Relaxed structures from a DFT study of interstitial Cu at the 30° Shockley partial in Si (Fd-3m)

They can include metastable forms and reference structures, such as a clean host or a free molecule. Learned potentials proposed many of the starting structures, and made any amorphous part.

The defect in the perfect supercell (CuSi576, charge +1), relaxed in r2SCAN:
577
Lattice="20.0042 -18.8602 0 20.0042 18.8602 0 0 0 15.3993" pbc="T T T"
Si 20.003 -16.502 -0.001
Si 22.225 -15.717 -0.001
Si 15.558 -13.357 -0.001
Si 22.223 -13.36 -0.001
Si 17.78 -12.572 -0.001
Si 24.445 -12.575 0.001
Si 11.113 -10.215 -0.001
Si 17.779 -10.215 -0.001
Si 24.438 -10.218 0.001
Si 13.336 -9.429 -0.001
Si 20.002 -9.429 -0.001
Si 26.658 -9.426 0.012
Si 13.335 -7.072 -0.001
Si 20.002 -7.072 -0.001
Si 8.891 -6.286 -0.001
Si 15.558 -6.287 -0.001
Si 22.224 -6.285 -0.001
Si 28.89 -6.283 0.012
Si 8.89 -3.929 -0.001
Si 15.558 -3.929 -0.001
Si 22.224 -3.928 -0.001
Si 35.565 -3.924 0.003
Si 4.446 -3.143 -0.001
Si 11.113 -3.144 -0.001
Si 17.78 -3.144 -0.001
Si 24.446 -3.141 -0.001
Si 31.109 -3.131 0.011
Si 4.445 -0.786 -0.001
Si 11.113 -0.787 -0.001
Si 17.782 -0.787 -0.001
Si 24.448 -0.784 -0.001
Si 31.116 -0.774 0.001
Si 37.786 -0.783 0
Si 0.001 0.001 -0.001
Si 6.668 -0.001 -0.001
Si 13.336 -0.003 -0.001
Si 20.004 0 -0.001
Si 26.67 0.002 -0.001
Si 33.341 0.005 0.001
Si 6.666 2.356 0
Si 13.337 2.354 0.001
Si 20.005 2.357 -0.001
Si 26.672 2.36 -0.001
Si 33.34 2.362 -0.001
Si 8.89 3.139 0
Si 22.227 3.143 -0.001
Si 28.894 3.146 -0.001
Si 35.563 3.146 -0.001
Si 8.887 5.498 0.003
Si 15.564 5.498 -0.001
Si 22.229 5.501 -0.001
Si 28.895 5.503 -0.001
Si 17.785 6.284 -0.001
Si 24.451 6.287 -0.001
Si 31.117 6.288 -0.001
Si 11.104 8.632 0.013
Si 17.787 8.641 -0.001
Si 24.451 8.645 -0.001
Si 20.009 9.431 -0.002
Si 26.673 9.431 -0.001
Si 13.344 11.801 0.013
Si 20.008 11.788 0.001
Si 26.673 11.788 -0.001
Si 22.23 12.575 0
Si 22.228 14.932 -0.001
Si 17.785 15.719 0
Si 13.367 9.409 0.053
Si 18.892 -15.716 1.924
Si 18.891 -13.359 1.924
Si 25.557 -13.361 1.925
Si 14.447 -12.572 1.924
Si 21.113 -12.573 1.924
Si 14.446 -10.215 1.924
Si 21.111 -10.216 1.925
Si 27.78 -10.22 1.927
Si 10.002 -9.429 1.924
Si 16.669 -9.429 1.924
Si 23.332 -9.429 1.927
Si 29.999 -9.421 1.933
Si 10.002 -7.072 1.924
Si 16.669 -7.072 1.924
Si 23.335 -7.072 1.924
Si 30.001 -7.068 1.932
Si 12.224 -6.287 1.924
Si 18.891 -6.286 1.924
Si 25.557 -6.284 1.926
Si 32.219 -6.282 1.933
Si 5.557 -3.929 1.924
Si 12.224 -3.929 1.924
Si 18.892 -3.929 1.924
Si 25.558 -3.927 1.924
Si 32.231 -3.924 1.927
Si 7.779 -3.144 1.924
Si 14.447 -3.144 1.924
Si 21.114 -3.143 1.924
Si 27.78 -3.141 1.926
Si 34.453 -3.139 1.927
Si 1.111 -0.785 1.924
Si 7.779 -0.787 1.924
Si 14.447 -0.787 1.924
Si 21.115 -0.786 1.924
Si 27.782 -0.783 1.924
Si 34.452 -0.782 1.925
Si 3.334 0 1.924
Si 10.001 -0.002 1.924
Si 16.67 -0.002 1.924
Si 23.337 0.001 1.924
Si 30.004 0.005 1.927
Si 36.675 0.002 1.925
Si 3.332 2.357 1.924
Si 10 2.355 1.925
Si 16.672 2.356 1.924
Si 23.338 2.358 1.924
Si 30.006 2.362 1.925
Si 36.674 2.36 1.924
Si 5.555 3.142 1.924
Si 12.223 3.139 1.924
Si 18.894 3.142 1.924
Si 25.561 3.145 1.924
Si 32.228 3.146 1.925
Si 12.223 5.497 1.928
Si 18.896 5.499 1.925
Si 25.562 5.502 1.924
Si 32.229 5.503 1.924
Si 7.776 6.284 1.927
Si 14.449 6.269 1.927
Si 21.118 6.287 1.924
Si 27.784 6.288 1.924
Si 21.118 8.644 1.924
Si 27.784 8.645 1.924
Si 16.688 9.434 1.927
Si 23.34 9.431 1.924
Si 16.673 11.791 1.928
Si 23.34 11.788 1.924
Si 18.897 12.577 1.924
Si 25.562 12.574 1.924
Si 18.895 14.934 1.925
Si 21.118 15.718 1.924
Si 14.478 8.623 1.972
Si 20.003 -16.502 3.849
Si 22.226 -15.717 3.849
Si 15.558 -13.358 3.849
Si 22.224 -13.359 3.849
Si 17.78 -12.572 3.849
Si 24.447 -12.574 3.849
Si 11.113 -10.215 3.849
Si 17.779 -10.215 3.849
Si 24.446 -10.217 3.849
Si 13.335 -9.429 3.849
Si 20.002 -9.429 3.85
Si 13.335 -7.072 3.849
Si 20.002 -7.072 3.849
Si 26.668 -7.072 3.85
Si 8.891 -6.286 3.849
Si 15.558 -6.286 3.849
Si 22.224 -6.285 3.849
Si 8.89 -3.929 3.849
Si 15.558 -3.929 3.849
Si 22.225 -3.928 3.849
Si 28.893 -3.925 3.85
Si 4.446 -3.143 3.849
Si 11.113 -3.144 3.849
Si 17.78 -3.144 3.849
Si 24.447 -3.141 3.849
Si 4.445 -0.786 3.849
Si 11.113 -0.787 3.849
Si 17.782 -0.787 3.848
Si 24.448 -0.784 3.849
Si 31.118 -0.782 3.849
Si 37.786 -0.783 3.849
Si 0.001 0.001 3.849
Si 6.668 -0.001 3.849
Si 13.335 -0.002 3.849
Si 20.004 0 3.849
Si 26.671 0.002 3.849
Si 33.34 0.003 3.85
Si 6.666 2.356 3.849
Si 13.336 2.356 3.85
Si 20.005 2.357 3.849
Si 26.672 2.359 3.849
Si 33.34 2.36 3.849
Si 8.889 3.141 3.849
Si 15.559 3.138 3.85
Si 22.227 3.144 3.849
Si 28.894 3.146 3.85
Si 35.563 3.145 3.849
Si 22.229 5.501 3.849
Si 28.895 5.503 3.849
Si 17.785 6.285 3.85
Si 24.451 6.287 3.849
Si 31.117 6.288 3.849
Si 24.451 8.645 3.849
Si 20.01 9.431 3.85
Si 26.673 9.431 3.849
Si 20.006 11.789 3.85
Si 26.673 11.788 3.849
Si 22.229 12.575 3.849
Si 22.228 14.932 3.849
Si 17.784 15.72 3.85
Si 26.668 -9.429 3.85
Si 28.888 -6.282 3.855
Si 35.565 -3.925 3.85
Si 31.115 -3.14 3.85
Si 8.888 5.498 3.85
Si 15.564 5.494 3.854
Si 11.11 6.284 3.851
Si 11.111 8.64 3.851
Si 17.79 8.642 3.854
Si 13.33 9.435 3.861
Si 13.339 11.791 3.852
Si 15.561 12.578 3.851
Si 18.892 -15.716 5.774
Si 18.891 -13.358 5.774
Si 25.558 -13.361 5.774
Si 14.447 -12.572 5.774
Si 21.114 -12.573 5.774
Si 14.446 -10.215 5.774
Si 21.113 -10.216 5.774
Si 27.78 -10.218 5.774
Si 10.002 -9.429 5.774
Si 16.669 -9.429 5.774
Si 23.336 -9.429 5.774
Si 30.001 -9.429 5.774
Si 10.002 -7.072 5.774
Si 16.669 -7.072 5.774
Si 23.335 -7.072 5.774
Si 30.005 -7.072 5.774
Si 12.224 -6.287 5.774
Si 18.891 -6.286 5.774
Si 25.556 -6.285 5.774
Si 32.226 -6.282 5.774
Si 5.557 -3.929 5.774
Si 12.224 -3.929 5.774
Si 18.892 -3.929 5.774
Si 25.559 -3.927 5.774
Si 32.23 -3.925 5.774
Si 7.779 -3.144 5.774
Si 14.447 -3.144 5.774
Si 21.114 -3.143 5.774
Si 27.78 -3.139 5.774
Si 34.452 -3.139 5.774
Si 1.111 -0.785 5.774
Si 7.779 -0.787 5.774
Si 14.447 -0.787 5.774
Si 21.115 -0.785 5.774
Si 27.783 -0.783 5.774
Si 34.452 -0.782 5.774
Si 3.334 0 5.774
Si 10.001 -0.002 5.774
Si 16.67 -0.003 5.774
Si 23.337 0.001 5.774
Si 30.005 0.002 5.774
Si 36.675 0.003 5.774
Si 3.332 2.357 5.774
Si 10.001 2.355 5.774
Si 16.672 2.354 5.774
Si 23.338 2.358 5.774
Si 30.006 2.36 5.774
Si 36.674 2.36 5.774
Si 5.555 3.142 5.774
Si 12.223 3.14 5.774
Si 18.894 3.142 5.774
Si 25.561 3.144 5.774
Si 32.228 3.145 5.774
Si 12.225 5.498 5.774
Si 18.897 5.499 5.774
Si 25.561 5.502 5.774
Si 32.228 5.503 5.774
Si 7.776 6.285 5.774
Si 14.447 6.283 5.774
Si 21.118 6.286 5.774
Si 27.783 6.288 5.774
Si 14.454 8.64 5.773
Si 21.121 8.644 5.774
Si 27.784 8.645 5.774
Si 16.674 9.432 5.774
Si 23.342 9.431 5.774
Si 16.673 11.789 5.774
Si 23.339 11.788 5.774
Si 18.895 12.576 5.774
Si 25.562 12.574 5.774
Si 18.895 14.933 5.774
Si 21.117 15.718 5.774
Si 20.003 -16.502 7.699
Si 22.226 -15.717 7.699
Si 15.558 -13.358 7.699
Si 22.224 -13.359 7.699
Si 17.78 -12.572 7.698
Si 24.447 -12.574 7.698
Si 11.113 -10.215 7.699
Si 17.779 -10.215 7.698
Si 24.446 -10.217 7.699
Si 13.335 -9.429 7.699
Si 20.002 -9.429 7.698
Si 26.669 -9.429 7.697
Si 13.335 -7.072 7.699
Si 20.002 -7.072 7.699
Si 26.668 -7.072 7.698
Si 8.891 -6.286 7.699
Si 15.558 -6.286 7.699
Si 22.224 -6.285 7.699
Si 28.888 -6.282 7.693
Si 8.89 -3.929 7.699
Si 15.558 -3.929 7.699
Si 22.225 -3.928 7.699
Si 28.893 -3.925 7.698
Si 35.565 -3.925 7.697
Si 4.446 -3.143 7.699
Si 11.113 -3.144 7.699
Si 17.78 -3.144 7.699
Si 24.447 -3.141 7.698
Si 31.116 -3.14 7.697
Si 4.445 -0.786 7.699
Si 11.113 -0.787 7.698
Si 17.782 -0.787 7.699
Si 24.448 -0.784 7.699
Si 31.118 -0.782 7.699
Si 37.786 -0.783 7.698
Si 0.001 0.001 7.699
Si 6.668 -0.001 7.699
Si 13.335 -0.002 7.699
Si 20.004 0 7.699
Si 26.671 0.002 7.699
Si 33.34 0.003 7.698
Si 6.666 2.356 7.698
Si 13.336 2.356 7.698
Si 20.005 2.357 7.699
Si 26.672 2.359 7.699
Si 33.34 2.36 7.699
Si 8.889 3.141 7.698
Si 15.56 3.137 7.698
Si 22.227 3.144 7.699
Si 28.894 3.146 7.698
Si 35.563 3.145 7.699
Si 8.888 5.498 7.697
Si 15.564 5.494 7.694
Si 22.229 5.501 7.699
Si 28.895 5.503 7.698
Si 11.11 6.284 7.697
Si 17.785 6.285 7.698
Si 24.451 6.287 7.699
Si 31.117 6.288 7.699
Si 11.111 8.64 7.696
Si 17.79 8.642 7.694
Si 24.451 8.645 7.699
Si 13.33 9.435 7.686
Si 20.011 9.431 7.698
Si 26.673 9.431 7.699
Si 13.339 11.791 7.696
Si 20.006 11.789 7.698
Si 26.673 11.788 7.699
Si 15.561 12.578 7.697
Si 22.229 12.575 7.699
Si 22.228 14.932 7.699
Si 17.784 15.72 7.698
Si 18.892 -15.716 9.623
Si 18.891 -13.359 9.623
Si 25.557 -13.361 9.623
Si 14.447 -12.572 9.623
Si 21.113 -12.573 9.623
Si 14.446 -10.215 9.623
Si 21.111 -10.216 9.623
Si 27.78 -10.22 9.621
Si 10.002 -9.429 9.624
Si 16.669 -9.429 9.623
Si 23.332 -9.429 9.621
Si 29.999 -9.421 9.615
Si 10.002 -7.072 9.624
Si 16.669 -7.072 9.623
Si 23.335 -7.072 9.624
Si 30.001 -7.068 9.616
Si 12.224 -6.287 9.624
Si 18.891 -6.286 9.623
Si 25.557 -6.284 9.622
Si 32.219 -6.282 9.615
Si 5.557 -3.929 9.623
Si 12.224 -3.929 9.623
Si 18.892 -3.929 9.624
Si 25.558 -3.927 9.623
Si 32.231 -3.924 9.621
Si 7.779 -3.144 9.624
Si 14.447 -3.144 9.623
Si 21.114 -3.143 9.623
Si 27.78 -3.141 9.622
Si 34.453 -3.139 9.621
Si 1.111 -0.785 9.623
Si 7.779 -0.787 9.623
Si 14.447 -0.787 9.623
Si 21.115 -0.786 9.624
Si 27.782 -0.783 9.624
Si 34.452 -0.782 9.623
Si 3.334 0 9.623
Si 10.001 -0.002 9.623
Si 16.67 -0.002 9.624
Si 23.337 0.001 9.623
Si 30.004 0.005 9.621
Si 36.675 0.002 9.623
Si 3.332 2.357 9.623
Si 10 2.355 9.623
Si 16.672 2.356 9.624
Si 23.338 2.358 9.624
Si 30.006 2.362 9.623
Si 36.674 2.36 9.623
Si 5.555 3.142 9.623
Si 12.223 3.139 9.624
Si 18.894 3.142 9.624
Si 25.561 3.145 9.624
Si 32.228 3.146 9.623
Si 12.223 5.497 9.62
Si 18.896 5.499 9.623
Si 25.562 5.502 9.624
Si 32.228 5.503 9.623
Si 7.776 6.284 9.621
Si 14.45 6.269 9.621
Si 21.118 6.287 9.624
Si 27.784 6.288 9.623
Si 14.478 8.623 9.574
Si 21.118 8.644 9.624
Si 27.784 8.645 9.624
Si 16.688 9.434 9.621
Si 23.34 9.431 9.624
Si 16.673 11.791 9.62
Si 23.34 11.788 9.623
Si 18.897 12.576 9.624
Si 25.562 12.574 9.624
Si 18.895 14.934 9.623
Si 21.118 15.718 9.623
Si 20.003 -16.502 11.548
Si 22.225 -15.717 11.548
Si 15.558 -13.357 11.548
Si 22.223 -13.36 11.548
Si 17.78 -12.572 11.548
Si 24.445 -12.575 11.547
Si 11.113 -10.215 11.549
Si 17.779 -10.215 11.548
Si 24.438 -10.218 11.546
Si 13.336 -9.429 11.548
Si 20.002 -9.429 11.548
Si 26.657 -9.426 11.536
Si 13.335 -7.072 11.549
Si 20.002 -7.072 11.548
Si 26.666 -7.069 11.549
Si 8.891 -6.286 11.549
Si 15.558 -6.287 11.549
Si 22.224 -6.285 11.548
Si 28.89 -6.283 11.536
Si 8.89 -3.929 11.549
Si 15.558 -3.929 11.548
Si 22.224 -3.928 11.548
Si 28.89 -3.925 11.549
Si 35.565 -3.924 11.545
Si 4.446 -3.143 11.549
Si 11.113 -3.144 11.549
Si 17.78 -3.144 11.549
Si 24.446 -3.141 11.548
Si 31.109 -3.131 11.536
Si 4.445 -0.786 11.548
Si 11.113 -0.787 11.548
Si 17.782 -0.787 11.548
Si 24.448 -0.784 11.548
Si 31.116 -0.774 11.547
Si 37.786 -0.783 11.548
Si 0.001 0.001 11.548
Si 6.668 -0.001 11.548
Si 13.336 -0.003 11.548
Si 20.004 0 11.549
Si 26.67 0.002 11.548
Si 33.341 0.005 11.547
Si 6.666 2.356 11.548
Si 13.337 2.354 11.547
Si 20.005 2.357 11.548
Si 26.672 2.36 11.549
Si 33.34 2.362 11.548
Si 8.89 3.14 11.548
Si 15.559 3.139 11.549
Si 22.227 3.143 11.549
Si 28.894 3.146 11.548
Si 35.563 3.146 11.548
Si 8.887 5.498 11.545
Si 15.564 5.498 11.549
Si 22.229 5.501 11.549
Si 28.895 5.503 11.549
Si 17.785 6.284 11.549
Si 24.451 6.287 11.549
Si 31.117 6.288 11.549
Si 11.105 8.633 11.535
Si 17.787 8.641 11.549
Si 24.451 8.645 11.549
Si 13.368 9.408 11.493
Si 20.009 9.431 11.549
Si 26.673 9.431 11.549
Si 13.345 11.8 11.535
Si 20.008 11.788 11.547
Si 26.673 11.788 11.549
Si 22.23 12.575 11.548
Si 22.228 14.932 11.548
Si 17.785 15.719 11.548
Si 11.114 6.273 11.552
Si 15.572 12.578 11.552
Si 18.893 -15.715 13.473
Si 18.891 -13.358 13.473
Si 25.551 -13.365 13.473
Si 14.447 -12.572 13.473
Si 21.114 -12.573 13.473
Si 14.446 -10.215 13.473
Si 21.111 -10.216 13.473
Si 27.721 -10.237 13.473
Si 29.938 -9.453 13.474
Si 10.002 -9.429 13.473
Si 16.669 -9.429 13.473
Si 23.333 -9.428 13.473
Si 10.002 -7.072 13.473
Si 16.669 -7.072 13.473
Si 23.334 -7.072 13.473
Si 29.989 -7.061 13.474
Si 12.224 -6.287 13.473
Si 18.891 -6.286 13.473
Si 25.556 -6.283 13.473
Si 32.228 -6.217 13.474
Si 5.557 -3.929 13.473
Si 12.224 -3.929 13.473
Si 18.892 -3.929 13.473
Si 25.557 -3.926 13.473
Si 32.228 -3.864 13.473
Si 7.78 -3.144 13.473
Si 14.447 -3.144 13.473
Si 21.114 -3.143 13.473
Si 27.779 -3.14 13.473
Si 34.466 -3.131 13.473
Si 1.111 -0.785 13.473
Si 7.778 -0.787 13.473
Si 14.447 -0.787 13.473
Si 21.115 -0.785 13.473
Si 27.782 -0.782 13.473
Si 34.454 -0.774 13.473
Si 3.334 -0.001 13.473
Si 10.001 -0.003 13.473
Si 16.67 -0.002 13.473
Si 23.337 0.001 13.473
Si 30.004 0.005 13.473
Si 36.678 0.005 13.473
Si 3.33 2.356 13.473
Si 10 2.354 13.473
Si 16.672 2.355 13.473
Si 23.338 2.358 13.473
Si 30.005 2.362 13.473
Si 36.674 2.362 13.473
Si 5.554 3.139 13.473
Si 12.224 3.133 13.474
Si 18.894 3.141 13.473
Si 25.561 3.145 13.473
Si 32.228 3.146 13.473
Si 12.225 5.489 13.474
Si 18.897 5.499 13.474
Si 25.562 5.502 13.473
Si 32.228 5.503 13.473
Si 7.773 6.269 13.473
Si 14.444 6.273 13.474
Si 21.118 6.287 13.473
Si 27.784 6.288 13.473
Si 14.464 8.633 13.473
Si 21.119 8.644 13.473
Si 27.784 8.645 13.473
Si 16.682 9.439 13.474
Si 23.341 9.431 13.473
Cu 12.219 10.215 13.474
Si 16.681 11.792 13.474
Si 23.34 11.788 13.473
Si 18.903 12.578 13.474
Si 25.562 12.574 13.473
Si 18.895 14.934 13.473
Si 21.118 15.719 13.473
Si 26.666 -7.069 15.398
Si 28.89 -3.925 15.398
Si 15.559 3.139 15.398
Si 11.114 6.273 15.395
Si 15.572 12.578 15.395
